Relaxed structures: Fd-3m LuRh2(110) on Pm-3m HoMg(110)

1 cell of LuRh2(110) on 2 of HoMg(110), with [1-10] along [1-10]; the film is strained by +1.9% and +1.9% in the plane and −1.4% along its normal. The learned potential PET-MAD placed the film on the substrate, for up to three pairs of terminations. DFT then relaxed up to 6 Å on each side of the interface, with the rest of the substrate held and the rest of the film rigid, and the same atoms of each slab alone.

The interface (10 Ho, 10 Lu, 10 Mg and 20 Rh atoms), relaxed in r2SCAN+rVV10:
50
Lattice="0 5.3226 0 -7.5273 0 0 0 0 38.4" pbc="T T F"
Mg -5.647 2.651 7.307
Mg -1.883 2.651 7.307
Ho -3.764 5.312 7.463
Ho 0 5.312 7.463
Ho -3.769 2.66 9.99
Ho -0.005 2.66 9.99
Mg -5.646 0 10.076
Mg -1.882 0 10.076
Ho -3.764 0 12.719
Ho 0 0 12.719
Mg -5.646 2.661 12.719
Mg -1.882 2.661 12.719
Mg -5.637 0.026 15.351
Mg -1.886 0.024 15.395
Ho -7.455 2.709 15.457
Ho -3.828 2.667 15.476
Ho -7.478 0.122 18.037
Mg -1.863 2.722 17.967
Ho -3.82 5.301 18.071
Mg -5.648 2.699 18.45
Rh -3.426 1.782 19.795
Rh -0.298 3.692 19.802
Rh -5.624 0.094 20.577
Lu -0.832 1.373 21.087
Rh -5.609 2.76 21.128
Lu -2.876 4.101 21.098
Rh -3.808 1.294 22.33
Rh -7.421 4.2 22.332
Rh -1.849 2.746 23.527
Rh -1.852 0.086 23.62
Lu -6.492 1.42 23.576
Lu -4.736 4.081 23.583
Rh -3.707 1.46 24.892
Rh -7.521 4.04 24.893
Rh -5.614 0.087 26.113
Lu -0.923 1.421 26.114
Rh -5.614 2.749 26.112
Lu -2.777 4.08 26.115
Rh -3.762 1.418 27.464
Rh -7.465 4.078 27.465
Rh -1.85 0.085 28.642
Lu -6.495 1.413 28.589
Rh -1.849 2.746 28.645
Lu -4.732 4.078 28.588
Rh -3.618 1.414 30.092
Rh -0.081 4.076 30.094
Rh -5.613 0.083 30.978
Rh -5.611 2.745 30.978
Lu -0.791 1.418 31.054
Lu -2.913 4.074 31.056

The strained slab of Fd-3m LuRh2(110) alone (10 Lu and 20 Rh atoms), relaxed in r2SCAN+rVV10:
30
Lattice="0 5.3226 0 -7.5273 0 0 0 0 25.6" pbc="T T F"
Rh -3.464 1.439 7.205
Rh -0.217 4.101 7.206
Lu -0.846 1.438 8.197
Lu -2.836 4.099 8.197
Rh -5.604 0.108 8.424
Rh -5.604 2.769 8.423
Rh -3.712 1.439 9.697
Rh -7.495 4.099 9.698
Lu -6.519 1.439 10.836
Lu -4.688 4.1 10.837
Rh -1.84 0.108 10.944
Rh -1.84 2.769 10.944
Rh -3.715 1.438 12.245
Rh -7.493 4.101 12.246
Rh -5.604 0.107 13.459
Lu -0.913 1.441 13.46
Rh -5.604 2.769 13.458
Lu -2.767 4.1 13.461
Rh -3.752 1.438 14.81
Rh -7.455 4.098 14.811
Lu -6.485 1.433 15.935
Lu -4.722 4.098 15.934
Rh -1.84 0.105 15.988
Rh -1.839 2.766 15.991
Rh -3.608 1.434 17.438
Rh -0.071 4.096 17.441
Rh -5.603 0.103 18.324
Rh -5.601 2.765 18.324
Lu -0.781 1.438 18.4
Lu -2.903 4.094 18.402

The interface (10 Ho, 10 Lu, 10 Mg and 20 Rh atoms), relaxed in r2SCAN+rVV10:
50
Lattice="0 5.3226 0 -7.5273 0 0 0 0 38.4" pbc="T T F"
Mg -5.647 2.651 6.838
Mg -1.883 2.651 6.838
Ho -3.764 5.312 6.994
Ho 0 5.312 6.994
Ho -3.769 2.66 9.521
Ho -0.005 2.66 9.521
Mg -5.646 0 9.607
Mg -1.882 0 9.607
Ho -3.764 0 12.25
Ho 0 0 12.25
Mg -5.646 2.661 12.25
Mg -1.882 2.661 12.25
Ho -3.68 2.665 14.786
Ho -0.057 2.666 14.963
Mg -5.548 0.004 15.084
Mg -2.013 0.004 15.074
Mg -5.441 2.668 17.242
Mg -2.102 2.669 17.646
Ho -0.221 0.008 17.694
Ho -3.757 0.007 18.273
Rh -7.236 2.672 18.96
Rh -1.813 1.323 20.049
Rh -1.816 4.014 20.052
Lu -4.614 2.668 20.299
Lu -6.568 0.007 20.527
Rh -3.779 0.009 21.299
Rh -0.059 2.668 21.479
Lu -1.068 0.009 22.804
Rh -5.66 1.354 22.778
Lu -2.794 2.671 22.769
Rh -5.658 3.985 22.778
Rh -3.784 0.01 24.023
Rh -0.035 2.671 24.017
Lu -6.59 0.009 25.298
Rh -1.899 1.339 25.296
Lu -4.736 2.673 25.297
Rh -1.9 4.001 25.295
Rh -7.526 2.67 26.539
Rh -3.76 0.008 26.657
Lu -1.007 0.007 27.844
Rh -5.683 1.326 27.862
Lu -2.836 2.665 27.853
Rh -5.682 4.01 27.863
Rh -0.057 2.668 29.051
Rh -3.882 0.005 29.31
Rh -1.898 1.339 30.266
Rh -1.899 3.992 30.269
Lu -4.748 2.666 30.364
Lu -6.817 0.001 30.491
Rh -7.236 2.666 31.523

The strained slab of Fd-3m LuRh2(110) alone (10 Lu and 20 Rh atoms), relaxed in r2SCAN+rVV10:
30
Lattice="0 5.3226 0 -7.5273 0 0 0 0 25.6" pbc="T T F"
Rh -7.206 2.68 6.578
Lu -6.792 0.015 7.618
Lu -4.758 2.677 7.766
Rh -1.872 1.355 7.871
Rh -1.871 3.998 7.871
Rh -3.85 0.015 8.864
Rh -0.004 2.676 9.065
Lu -2.815 2.676 10.235
Lu -0.997 0.015 10.254
Rh -5.659 1.341 10.276
Rh -5.658 4.012 10.276
Rh -3.76 0.016 11.513
Rh -0.029 2.677 11.542
Lu -6.575 0.015 12.811
Rh -1.884 1.345 12.809
Lu -4.721 2.679 12.81
Rh -1.885 4.008 12.808
Rh -7.511 2.676 14.052
Rh -3.745 0.014 14.171
Lu -0.992 0.013 15.357
Rh -5.668 1.332 15.376
Lu -2.821 2.671 15.366
Rh -5.666 4.016 15.377
Rh -0.042 2.674 16.564
Rh -3.867 0.011 16.823
Rh -1.883 1.345 17.78
Rh -1.884 3.998 17.782
Lu -4.733 2.672 17.877
Lu -6.801 0.007 18.004
Rh -7.221 2.672 19.037

The interface (10 Ho, 10 Lu, 10 Mg and 20 Rh atoms), relaxed in r2SCAN+rVV10:
50
Lattice="0 5.3226 0 -7.5273 0 0 0 0 38.4" pbc="T T F"
Mg -5.647 2.651 7.014
Mg -1.883 2.651 7.014
Ho -3.764 5.312 7.17
Ho 0 5.312 7.17
Ho -3.769 2.66 9.697
Ho -0.005 2.66 9.697
Mg -5.646 0 9.783
Mg -1.882 0 9.783
Ho -3.764 0 12.426
Ho 0 0 12.426
Mg -5.646 2.661 12.426
Mg -1.882 2.661 12.426
Mg -5.704 0.006 15.039
Ho -3.778 2.667 15.002
Mg -1.817 0.006 15.075
Ho -0.054 2.667 15.286
Ho -3.792 0.007 17.589
Mg -5.444 2.669 17.683
Ho -7.185 0.007 17.959
Mg -2.189 2.668 18.108
Rh -4.694 1.338 19.866
Rh -4.696 4 19.866
Lu -7.437 2.669 20.181
Lu -1.964 0.008 20.28
Rh -6.656 0.009 20.977
Rh -2.795 2.67 21.085
Rh -0.928 1.347 22.529
Lu -5.552 2.671 22.54
Rh -0.927 3.993 22.529
Lu -3.854 0.01 22.575
Rh -6.516 0.01 23.666
Rh -2.868 2.67 23.694
Lu -1.858 0.009 25.023
Rh -4.694 1.339 25.021
Lu -0.004 2.673 25.023
Rh -4.695 4.001 25.02
Rh -6.575 0.011 26.309
Rh -2.814 2.672 26.309
Rh -0.931 1.341 27.595
Rh -0.932 4.002 27.599
Lu -3.763 0.008 27.654
Lu -5.627 2.667 27.656
Rh -6.579 0.007 28.864
Rh -2.811 2.668 28.862
Rh -4.693 1.335 30.12
Rh -4.699 3.997 30.118
Lu -1.945 0.001 30.341
Lu -7.445 2.666 30.338
Rh -6.848 0.009 31.336
Rh -2.54 2.667 31.333

The strained slab of Fd-3m LuRh2(110) alone (10 Lu and 20 Rh atoms), relaxed in r2SCAN+rVV10:
30
Lattice="0 5.3226 0 -7.5273 0 0 0 0 25.6" pbc="T T F"
Lu -1.958 0.011 7.199
Lu -7.401 2.672 7.199
Rh -4.679 1.341 7.273
Rh -4.68 4.003 7.272
Rh -6.686 0.011 8.163
Rh -2.672 2.673 8.163
Lu -3.821 0.011 9.622
Rh -0.915 1.342 9.598
Lu -5.537 2.672 9.622
Rh -0.916 4.004 9.598
Rh -6.532 0.012 10.787
Rh -2.827 2.672 10.786
Lu -1.842 0.011 12.116
Rh -4.679 1.341 12.114
Lu -7.516 2.675 12.115
Rh -4.679 4.003 12.113
Rh -6.56 0.013 13.402
Rh -2.798 2.674 13.401
Lu -3.747 0.01 14.747
Rh -0.916 1.342 14.687
Lu -5.611 2.668 14.748
Rh -0.916 4.004 14.691
Rh -6.563 0.009 15.957
Rh -2.795 2.67 15.955
Rh -4.677 1.337 17.212
Rh -4.683 3.998 17.211
Lu -1.929 0.003 17.434
Lu -7.429 2.668 17.43
Rh -6.832 0.011 18.429
Rh -2.524 2.668 18.426
